Relaxed surfaces of RuIr2 (P-3m1)

Miller indices refer to the conventional cell with roughly a = 2.7 Å, c = 6.7 Å. A slab's termination, or an adsorbate's site, needn't be the most stable one. Unless it was free, the lattice is the bulk crystal's, which may come from another functional.

A (0001) slab (4 Ir and 2 Ru atoms), relaxed in RPBE:
6
Lattice="2.731 0 0 -1.3655 2.3651 0 0 0 25.5283" pbc="T T F"
Ir 1.365 0.788 7.255
Ru 0 0 9.414
Ir 0 1.577 11.606
Ir 1.365 0.788 13.922
Ru 0 0 16.114
Ir 0 1.577 18.274

A (0001) slab with O added as an adsorbate (16 Ir, 1 O and 8 Ru atoms), relaxed in RPBE with the first 16 atoms held:
25
Lattice="5.462 0 0 -2.731 4.7302 0 0 0 25.5283" pbc="T T F"
Ir 1.365 0.788 6.005
Ir 4.096 0.788 6.005
Ir 0 3.153 6.005
Ir 2.731 3.153 6.005
Ru 0 0 8.164
Ru 2.731 0 8.164
Ru -1.365 2.365 8.164
Ru 1.365 2.365 8.164
Ir 0 1.577 10.356
Ir 2.731 1.577 10.356
Ir -1.365 3.942 10.356
Ir 1.365 3.942 10.356
Ir 1.365 0.788 12.672
Ir 4.096 0.788 12.672
Ir 0 3.153 12.672
Ir 2.731 3.153 12.672
Ru -1.365 2.365 14.87
Ru 1.365 2.373 14.865
Ru 0.007 4.726 14.865
Ru 2.724 4.726 14.865
Ir 1.365 3.942 17.012
Ir -0.013 1.584 17.072
Ir 2.744 1.584 17.072
Ir -1.365 3.927 17.072
O 1.365 0.788 18.427

A (0001) slab with O added as an adsorbate (16 Ir, 1 O and 8 Ru atoms), relaxed in RPBE with the first 16 atoms held:
25
Lattice="5.462 0 0 -2.731 4.7302 0 0 0 25.5283" pbc="T T F"
Ir 1.365 0.788 6.005
Ir 4.096 0.788 6.005
Ir 0 3.153 6.005
Ir 2.731 3.153 6.005
Ru 0 0 8.164
Ru 2.731 0 8.164
Ru -1.365 2.365 8.164
Ru 1.365 2.365 8.164
Ir 0 1.577 10.356
Ir 2.731 1.577 10.356
Ir -1.365 3.942 10.356
Ir 1.365 3.942 10.356
Ir 1.365 0.788 12.672
Ir 4.096 0.788 12.672
Ir 0 3.153 12.672
Ir 2.731 3.153 12.672
Ru 0.001 0 14.833
Ru 2.732 0.001 14.876
Ru -1.364 2.366 14.876
Ru 1.366 2.365 14.876
Ir 2.734 1.578 17.005
Ir 0.003 1.622 17.083
Ir -1.325 3.922 17.083
Ir 1.33 3.921 17.083
O 0.002 0.001 18.356
